Computed properties of Ni5SnP (P4/mmm)

This crystal was built from Ni5InP (P4/mmm; itself a constructed crystal) by replacing In by Sn.

Method
r2SCAN: meta-GGA DFT (our DFT code), gave the structure
HSE06: hybrid DFT (our DFT code), relaxed for itself
PBEsol: plane-wave DFT (our DFT code), relaxed for itself
HSE12s+SOC: hybrid DFT (our DFT code), relaxed for itself

Computing times, on virtual CPUs of a shared Intel Xeon server
Method | k-points | One run
r2SCAN (our DFT code) | 11×11×6 | 94 s on 1 CPU
PBEsol (our DFT code) | 11×11×6 | 65 s on 1 CPU
OFR2 (VASP) | 11×11×6 | not given
r2SCAN+rVV10 (our DFT code) | 11×11×6 | 59 s on 1 CPU
HSE06 (our DFT code) | 9×9×5 | 58 s on 6 CPUs
HSE12s+SOC (our DFT code) | 9×9×5 | 2.9 min on 16 CPUs
PBEsol+DMFT (w2dynamics) | 14×14×8 | not given
One run is the wall time to compute the 7-atom cell from scratch, at fixed geometry with those k-points, plus any analysis of its bands, orbitals and charges, which differs between methods. DMFT's k-points and times are for primitive cells, which can have fewer atoms, and one run covers its bands and all the iterations of its loop.

The properties listed below are for a state with no moment on Ni. The formation energy's elemental references include orthorhombic P. HSE06 tends to make a metal's bands too wide and its moments too large, so a GGA is often nearer to measurement. HSE12s+SOC tends to make a metal's bands too wide and its moments too large, so a GGA is often nearer to measurement. HSE12s is a refit of the screened hybrid HSE06, with more exact exchange of half the range. The density of states is a broadened average over interpolated bands, and can be 20% or more from the value at the Fermi level itself.

Properties
Formation energy (eV/atom): r2SCAN gives −0.348, HSE06 gives −0.398, PBEsol gives −0.416
Volume per atom (Å³): r2SCAN gives 12.14, HSE06 gives 12.06, PBEsol gives 12.02, HSE12s+SOC gives 11.94
Bulk modulus (GPa): r2SCAN gives 194, PBEsol gives 199
Density of states at E_F (states/eV per atom): r2SCAN gives 0.57, HSE06 gives 0.37, PBEsol gives 0.59, HSE12s+SOC gives 0.38
Shear modulus (GPa): r2SCAN gives 68, PBEsol gives 69
Debye temperature from elasticity (K): r2SCAN gives 408, PBEsol gives 409
Highest phonon at Γ (cm⁻¹): PBEsol gives 390

It has no band gap in r2SCAN, and the states at the Fermi level are mainly Ni d. It has none in HSE06 or HSE12s+SOC either. Dynamical mean-field theory (PBEsol+DMFT in w2dynamics; U = 8.5 eV and J = 0.93 eV on Ni d; a static U of 2 eV on P p) describes the paramagnet at 600 K. Such results depend on U and J, and some true Mott insulators stay metals. The paramagnet is a Fermi liquid. It has a mass enhancement of 1.3 and no large unscreened d moment.

Stability
At 0 K, PBEsol finds no imaginary vibration at the zone centre.

Structure
The crystal is tetragonal (P4/mmm). Its primitive cell in extended XYZ format, in Å:
7
Lattice="3.666 0 0 0 3.666 0 0 0 6.3213" pbc="T T T"
P 0 0 3.161
Ni 0 0 0
Ni 0 1.833 1.889
Ni 0 1.833 4.432
Ni 1.833 0 1.889
Ni 1.833 0 4.432
Sn 1.833 1.833 0